Relaxed surfaces of ZrMo2O8 (C2)

Miller indices refer to the conventional cell with roughly a = 5.5 Å, b = 5.5 Å, c = 9.6 Å, beta = 90.5°. A slab's termination, or an adsorbate's site, needn't be the most stable one. Unless it was free, the lattice is the bulk crystal's, which may come from another functional.

A (001) slab (4 Mo, 16 O and 2 Zr atoms), relaxed in r2SCAN+rVV10:
22
Lattice="3.869 0 0 0.0022 3.869 0 0 0 33.1796" pbc="T T F"
O 1.965 0.106 7.498
Mo 1.959 0.32 9.154
O 1.97 2.056 9.335
O 0.032 0.097 9.638
O 1.965 0.01 11.318
Zr 0.038 3.837 11.9
O 3.858 1.907 12.481
O 3.775 3.84 14.156
O 1.813 1.902 14.453
Mo 3.544 1.921 14.637
O 3.761 1.903 16.298
O 1.826 3.836 16.881
Mo 1.806 0.184 18.543
O 1.826 1.915 18.727
O 3.758 3.824 19.023
O 1.823 3.739 20.698
Zr 3.761 3.691 21.28
O 3.718 1.762 21.862
O 3.632 3.695 23.542
O 1.672 1.759 23.845
Mo 3.408 1.768 24.026
O 3.622 1.763 25.682

A (001) slab (6 Mo, 24 O and 3 Zr atoms), relaxed in r2SCAN+rVV10 with the first 13 atoms held:
33
Lattice="3.869 0 0 0.0022 3.869 0 0 0 42.5621" pbc="T T F"
O 3.763 1.903 16.297
O 1.827 3.834 16.882
Mo 1.807 0.181 18.544
O 1.827 1.913 18.727
O 3.76 3.821 19.025
O 1.824 3.74 20.7
Zr 3.763 3.693 21.281
O 3.715 1.764 21.862
O 3.635 3.697 23.537
O 1.674 1.76 23.835
Mo 3.405 1.778 24.018
O 3.622 1.761 25.68
O 1.685 3.692 26.265
O 1.962 0.103 7.494
Mo 1.958 0.318 9.15
O 1.968 2.054 9.332
O 0.031 0.095 9.635
O 1.964 0.011 11.315
Zr 0.037 3.836 11.898
O 3.858 1.906 12.479
O 3.778 3.84 14.154
O 1.816 1.902 14.452
Mo 3.547 1.921 14.636
Mo 1.664 0.039 27.926
O 1.685 1.77 28.11
O 3.617 3.679 28.408
O 1.681 3.598 30.083
Zr 3.62 3.551 30.664
O 3.575 1.621 31.247
O 3.493 3.555 32.928
O 1.532 1.619 33.23
Mo 3.269 1.627 33.412
O 3.483 1.623 35.068
